Relaxed surfaces of Mn3In2Cl8 (C2/m)

Miller indices refer to the conventional cell with roughly a = 21.9 Å, b = 3.7 Å, c = 8.1 Å, beta = 89.1°. A slab's termination, or an adsorbate's site, needn't be the most stable one. Unless it was free, the lattice is the bulk crystal's, which may come from another functional.

A (201) slab (32 Cl, 8 In and 12 Mn atoms), relaxed in r2SCAN+rVV10:
52
Lattice="7.4091 0 0 1.853 13.7979 0 0 0 25.0941" pbc="T T F"
Cl 1.853 7.491 7.295
Cl 5.558 7.491 7.295
In 3.708 10.214 7.28
In 7.413 10.214 7.28
Cl 3.708 4.439 7.757
Cl 7.413 4.439 7.757
Cl 1.849 1.272 8.224
Cl 5.554 1.272 8.224
Mn 3.702 6.771 8.798
Mn 7.407 6.771 8.798
Cl 1.855 11.925 8.764
Cl 5.56 11.925 8.764
Mn 1.862 3.574 9.233
Mn 5.567 3.574 9.233
Mn 3.701 0.409 9.78
Mn 7.405 0.409 9.78
Cl 3.706 9.008 9.893
Cl 7.411 9.008 9.893
Cl 1.848 5.866 10.376
Cl 5.553 5.866 10.376
Cl 3.71 2.768 10.772
Cl 7.414 2.768 10.772
Cl 3.707 13.465 11.288
Cl 7.411 13.465 11.288
In 1.853 10.81 11.536
In 5.557 10.81 11.536
In 3.707 5.035 13.557
In 7.412 5.035 13.557
Cl 1.853 2.38 13.806
Cl 5.558 2.38 13.806
Cl 1.858 13.078 14.323
Cl 5.563 13.078 14.323
Cl 3.701 9.98 14.719
Cl 7.406 9.98 14.719
Cl 1.854 6.839 15.202
Cl 5.559 6.839 15.202
Mn 3.701 1.639 15.314
Mn 7.405 1.639 15.314
Mn 3.715 12.272 15.862
Mn 7.42 12.272 15.862
Cl 3.707 3.921 16.329
Cl 7.412 3.921 16.329
Mn 1.851 9.075 16.297
Mn 5.555 9.075 16.297
Cl 1.85 0.776 16.871
Cl 5.554 0.776 16.871
Cl 1.857 11.407 17.338
Cl 5.561 11.407 17.338
In 1.854 5.632 17.814
In 5.559 5.632 17.814
Cl 3.707 8.355 17.8
Cl 7.411 8.355 17.8

A (20-1) slab (32 Cl, 8 In and 12 Mn atoms), relaxed in r2SCAN+rVV10 with the first 18 atoms held:
52
Lattice="7.4091 0 0 1.8533 13.3657 0 0 0 27.6341" pbc="T T F"
Cl 3.701 6.55 11.937
Cl 7.406 6.55 11.937
Cl 3.706 11.284 12.228
Cl 7.411 11.284 12.228
Cl 1.855 3.647 12.586
Cl 5.559 3.647 12.586
In 1.853 9.357 13.535
In 5.558 9.357 13.535
Mn 3.711 4.836 13.817
Mn 7.416 4.836 13.817
In 1.851 0.314 14.099
In 5.555 0.314 14.099
Cl 1.855 6.024 15.048
Cl 5.559 6.024 15.048
Cl 1.853 11.753 15.406
Cl 5.558 11.753 15.406
Cl 3.701 3.122 15.697
Cl 7.405 3.122 15.697
In 3.744 9.135 7.775
In 7.394 9.054 7.771
Cl 5.612 0.843 8.244
Cl 1.826 0.856 8.258
Mn 3.733 1.87 9.109
Cl 1.871 7.416 9.083
Cl 5.546 7.416 9.122
Cl 1.84 11.146 9.141
Cl 5.548 11.236 9.215
Cl 3.702 4.246 9.335
Cl 7.411 4.208 9.457
Mn 3.591 12.635 10.152
Mn 7.493 12.657 10.152
Mn 1.782 5.409 10.555
Mn 5.63 5.395 10.568
Cl 7.403 0.64 11.303
Cl 3.701 0.745 11.25
Cl 3.696 9.03 16.331
Cl 7.411 8.926 16.382
Mn 1.922 4.255 17.077
Mn 5.482 4.283 17.068
Mn 1.94 10.379 17.488
Mn 5.446 10.403 17.476
Cl 3.696 5.463 18.177
Cl 7.402 5.425 18.299
Cl 7.414 11.8 18.418
Cl 5.562 2.258 18.51
Mn 7.444 7.8 18.523
Cl 3.699 11.89 18.494
Cl 1.828 2.252 18.552
Cl 1.914 8.823 19.393
Cl 5.537 8.819 19.37
In 7.358 0.532 19.86
In 3.713 0.621 19.863

A (312) slab (80 Cl, 20 In and 30 Mn atoms), relaxed in r2SCAN+rVV10 with the first 46 atoms held:
130
Lattice="13.9218 0 0 1.8212 18.5314 0 0 0 27.0296" pbc="T T F"
Cl 10.193 6.903 11.576
Mn 9.014 9.225 11.636
Cl 4.143 16.169 11.576
Mn 2.963 18.491 11.636
Cl 14.136 2.254 11.776
In 5.301 5.731 11.847
Cl 8.086 11.52 11.776
In 13.172 14.997 11.847
Cl 6.814 8.269 12.205
Cl 14.685 17.535 12.205
Cl 9.707 0.948 12.273
Cl 3.656 10.214 12.273
In 11.22 3.484 12.629
In 5.17 12.75 12.629
Cl 2.384 6.963 12.702
Cl 10.255 16.228 12.702
Mn 1.457 9.253 12.838
Mn 9.329 18.518 12.838
Cl 6.328 2.307 12.896
Cl 14.2 11.573 12.896
Cl 13.055 8.301 13.381
Cl 7.005 17.566 13.381
Mn 4.077 1.3 13.519
Mn 11.949 10.566 13.519
Cl 2.971 3.559 13.651
Cl 10.843 12.824 13.651
Cl 1.828 0.278 14.127
Cl 9.7 9.543 14.127
Mn 0.649 2.6 14.187
Mn 8.52 11.865 14.187
Cl 13.643 4.894 14.327
Cl 7.593 14.16 14.327
In 4.808 8.371 14.399
In 12.679 17.637 14.399
Cl 12.371 1.643 14.757
Cl 9.214 3.588 14.824
Cl 6.321 10.909 14.757
Cl 3.163 12.854 14.824
In 10.727 6.125 15.181
In 4.676 15.39 15.181
Cl 7.941 0.337 15.254
Cl 1.891 9.603 15.254
Mn 7.015 2.627 15.389
Cl 5.835 4.948 15.447
Mn 14.886 11.893 15.389
Cl 13.707 14.213 15.447
Cl 4.287 4.88 6.951
Cl 12.158 14.146 6.951
In 5.782 7.146 7.386
In 13.653 16.411 7.386
Cl 3.007 1.808 7.506
Cl 10.878 11.074 7.506
Cl 13.738 3.273 7.874
Mn 2.16 3.995 7.893
Cl 1.139 6.362 7.881
Cl 7.688 12.539 7.874
Mn 10.031 13.261 7.893
Cl 9.01 15.628 7.881
Cl 11.753 7.61 8.52
Cl 5.703 16.876 8.52
Mn 12.819 5.349 8.6
Mn 6.768 14.615 8.6
In 5.274 2.65 8.699
In 13.145 11.916 8.699
Cl 10.538 4.49 8.785
Cl 4.488 13.756 8.785
Cl 8.533 8.857 9.216
Cl 2.482 18.122 9.216
Cl 7.216 5.591 9.325
Mn 9.424 6.58 9.278
Cl 15.087 14.856 9.325
Mn 3.374 15.845 9.278
Cl 4.157 7.567 9.707
Cl 12.028 16.833 9.707
In 11.789 0.869 10.02
In 5.738 10.135 10.02
Cl 2.861 4.333 10.215
Cl 10.732 13.598 10.215
Mn 1.931 6.637 10.275
Mn 9.803 15.902 10.275
Cl 14.694 8.945 10.362
Cl 8.644 18.211 10.362
Cl 13.502 5.684 10.926
Mn 12.465 7.971 10.924
Cl 7.451 14.949 10.926
Mn 6.415 17.237 10.924
Cl 3.457 0.93 11.089
Cl 11.328 10.196 11.089
Cl 4.697 1.666 15.945
Cl 12.568 10.932 15.945
Mn 3.568 3.903 16.111
Cl 2.527 6.18 16.105
Mn 11.44 13.168 16.111
Cl 10.398 15.445 16.105
Cl 1.341 2.908 16.661
Mn 14.093 5.206 16.75
Cl 9.213 12.173 16.661
Mn 8.043 14.472 16.75
Cl 13.169 7.521 16.813
Cl 7.118 16.787 16.813
In 10.293 1.723 17.005
In 4.242 10.989 17.005
Cl 11.865 4.288 17.324
Cl 5.815 13.554 17.324
Mn 6.595 5.272 17.748
Cl 8.803 6.263 17.717
Mn 14.466 14.537 17.748
Cl 2.753 15.529 17.717
Cl 7.495 2.999 17.811
Cl 1.445 12.265 17.811
Cl 5.483 7.384 18.2
Cl 13.355 16.65 18.2
In 10.757 9.198 18.314
In 4.707 18.464 18.314
Mn 3.207 6.522 18.432
Mn 11.078 15.788 18.432
Cl 4.283 4.266 18.517
Cl 12.155 13.532 18.517
Cl 0.965 5.48 19.14
Mn 13.873 7.861 19.13
Cl 8.836 14.746 19.14
Mn 7.823 17.127 19.13
Cl 2.288 8.576 19.2
Cl 10.159 17.841 19.2
Cl 5.148 0.781 19.513
Cl 13.02 10.047 19.513
In 10.244 4.713 19.649
In 4.194 13.979 19.649
Cl 11.749 6.974 20.079
Cl 5.698 16.24 20.079

A (312) slab (80 Cl, 20 In and 30 Mn atoms), relaxed in r2SCAN+rVV10 with the first 76 atoms held:
130
Lattice="13.9218 0 0 1.8212 18.5314 0 0 0 30.5752" pbc="T T F"
Cl 2.971 3.559 11.597
Cl 10.843 12.824 11.597
Cl 1.828 0.278 12.073
Mn 0.649 2.6 12.133
Cl 9.7 9.543 12.073
Mn 8.52 11.865 12.133
Cl 13.643 4.894 12.273
In 4.808 8.371 12.344
Cl 7.593 14.16 12.273
In 12.679 17.637 12.344
Cl 12.371 1.643 12.702
Cl 6.321 10.909 12.702
Cl 9.214 3.588 12.77
Cl 3.163 12.854 12.77
In 10.727 6.125 13.126
In 4.676 15.39 13.126
Cl 7.941 0.337 13.2
Cl 1.891 9.603 13.2
Mn 7.015 2.627 13.335
Mn 14.886 11.893 13.335
Cl 5.835 4.948 13.393
Cl 13.707 14.213 13.393
Cl 4.691 1.675 13.878
Cl 12.562 10.941 13.878
Mn 3.584 3.94 14.016
Mn 11.455 13.206 14.016
Cl 2.478 6.199 14.148
Cl 10.35 15.465 14.148
Cl 1.335 2.918 14.624
Cl 9.207 12.183 14.624
Mn 14.078 5.24 14.684
Mn 8.027 14.505 14.684
Cl 13.15 7.535 14.824
Cl 7.1 16.8 14.824
In 10.365 1.746 14.896
In 4.315 11.011 14.896
Cl 11.878 4.284 15.254
Cl 8.72 6.228 15.321
Cl 5.828 13.549 15.254
Cl 2.67 15.494 15.321
In 10.234 8.765 15.678
In 4.183 18.03 15.678
Cl 7.448 2.977 15.751
Cl 1.398 12.243 15.751
Mn 6.521 5.267 15.886
Cl 5.342 7.588 15.945
Mn 14.393 14.533 15.886
Cl 13.214 16.853 15.945
Cl 4.198 4.315 16.429
Cl 12.069 13.581 16.429
Mn 3.091 6.58 16.567
Mn 10.962 15.846 16.567
Cl 1.985 8.839 16.7
Cl 9.857 18.105 16.7
Cl 0.842 5.558 17.176
Mn 13.585 7.88 17.236
Cl 8.714 14.824 17.176
Mn 7.534 17.146 17.236
Cl 4.786 0.909 17.376
In 9.872 4.386 17.447
Cl 12.657 10.175 17.376
In 3.821 13.652 17.447
Cl 11.385 6.924 17.805
Cl 5.334 16.19 17.805
Cl 8.227 8.869 17.873
Cl 2.177 18.134 17.873
In 1.869 2.139 18.229
In 9.741 11.405 18.229
Cl 6.955 5.618 18.302
Cl 14.826 14.883 18.302
Mn 6.028 7.908 18.438
Mn 13.9 17.173 18.438
Cl 10.899 0.962 18.496
Cl 4.849 10.228 18.496
Cl 3.705 6.956 18.981
Cl 11.576 16.221 18.981
Cl 2.476 18.212 7.189
Cl 11.566 15.826 7.399
In 12.078 0.476 7.711
Cl 7.381 15.201 8.315
Mn 9.541 16.174 8.441
Cl 8.584 18.382 8.366
Cl 3.474 0.914 9.027
Mn 6.299 17.208 9.165
Mn 2.972 18.346 9.54
Cl 14.051 2.153 9.725
In 12.93 14.878 9.743
Cl 4.189 16.186 9.652
Cl 8.064 11.73 9.758
Cl 3.268 9.07 9.976
Cl 14.606 17.344 10.049
Cl 9.772 0.829 10.21
In 5.626 12.772 10.228
In 11.176 3.3 10.555
Cl 10.231 16.22 10.723
Mn 7.51 0.115 10.798
Cl 12.973 8.493 10.83
Cl 14.113 11.675 10.841
Cl 6.32 2.348 10.882
Mn 1.212 9.466 10.918
Mn 4.064 1.319 11.448
Cl 7.054 17.596 11.437
Mn 11.825 10.491 11.617
Mn 8.758 0.035 18.966
Mn 2.611 9.203 19.136
Cl 1.436 11.45 19.138
Mn 5.493 1.055 19.644
Cl 14.281 8.154 19.688
Cl 8.313 17.364 19.73
Cl 7.643 2.034 19.763
Mn 13.083 10.376 19.772
Cl 12.196 12.818 19.854
In 9.415 7.208 20.019
In 2.879 16.275 20.337
Cl 10.823 9.681 20.37
Cl 7.814 11.707 20.53
Cl 3.445 1.471 20.595
Cl 6.55 8.36 20.85
In 9.516 14.158 20.835
Cl 14.364 17.311 20.816
Cl 4.291 12.844 20.928
Mn 5.533 10.687 21.038
Mn 2.161 11.844 21.421
Cl 3.204 9.612 21.549
Mn 12.906 12.851 22.126
Cl 13.839 10.634 22.206
Cl 15.041 13.847 22.301
In 8.536 10.059 22.873
Cl 10.884 13.2 23.178
Cl 6.032 10.829 23.393

A (51-1) slab (32 Cl, 8 In and 12 Mn atoms), relaxed in r2SCAN+rVV10 with the first 26 atoms held:
52
Lattice="9.0162 0 0 4.1306 13.625 0 0 0 27.2397" pbc="T T F"
Cl 2.576 2.262 11.282
Cl 2.262 5.754 11.35
Mn 7.448 8.401 11.487
Cl 8.687 0.106 12.032
Cl 8.483 3.618 12.014
In 12.126 10.837 12.083
Mn 4.569 6.173 12.285
In 6.023 1.501 12.476
Cl 9.667 8.722 12.547
Cl 9.462 12.233 12.528
Mn 1.683 3.935 13.068
Cl 6.873 6.587 13.213
Cl 6.554 10.072 13.272
Cl 4.098 4.318 13.961
Cl 3.784 7.811 14.029
Mn 8.97 10.457 14.166
Cl 1.193 2.163 14.711
Cl 10.005 5.674 14.693
In 4.632 12.893 14.763
Mn 6.091 8.229 14.964
Cl 6.854 0.664 15.207
In 7.545 3.557 15.155
Cl 11.189 10.778 15.226
Mn 3.205 5.991 15.748
Cl 8.395 8.643 15.892
Cl 8.076 12.128 15.951
Cl 6.446 7.585 7.022
In 8.986 8.198 7.794
Cl 3.65 5.514 7.884
Cl 9.933 3.124 8.56
Mn 5.695 6.388 8.899
Cl 6.754 1.228 9.549
Mn 2.878 4.121 9.647
Cl 7.8 10.127 9.758
Cl 8.034 6.566 9.902
In 8.19 12.924 10.032
Mn 8.892 1.928 10.348
Cl 5.33 4.48 10.57
Cl 4.966 8.042 10.629
Cl 5.691 6.348 16.597
Cl 5.333 9.922 16.679
Mn 10.804 12.467 16.896
In 2.492 1.475 17.195
Cl 2.624 7.831 17.332
Cl 2.865 4.271 17.483
Mn 7.785 10.283 17.6
Cl 12.936 13.173 17.691
Mn 4.968 8.008 18.315
Cl 9.735 11.303 18.677
Cl 7.034 8.856 19.344
In 10.697 6.205 19.451
Cl 4.22 6.83 20.208

A (100) slab (16 Cl, 4 In and 6 Mn atoms), relaxed in r2SCAN+rVV10 with the first 8 atoms held:
26
Lattice="7.4091 0 0 -3.7044 8.2199 0 0 0 23.8177" pbc="T T F"
In 1.853 2.432 10.333
In 5.558 2.432 10.333
Cl -0.004 7.708 11.664
Cl 3.701 7.708 11.664
Mn -1.855 5.893 11.903
Mn 1.85 5.893 11.903
Cl 0 4.295 12.294
Cl 3.705 4.295 12.294
In 0.001 5.135 7.303
In 3.705 5.135 7.303
Cl 0 2.594 8.102
Cl 3.704 2.594 8.102
Cl -1.851 5.512 9.451
Cl 1.853 5.512 9.451
Cl 1.854 1.694 13.838
Cl 5.559 1.694 13.838
Mn 0.015 8.161 14.183
Mn 3.72 8.161 14.183
Cl -1.846 6.496 14.396
Cl 1.858 6.496 14.396
Mn 1.84 2.377 16.192
Mn 5.544 2.377 16.192
Cl -0.01 3.888 16.476
Cl 3.695 3.888 16.476
Cl -0.012 0.582 16.606
Cl 3.693 0.582 16.606
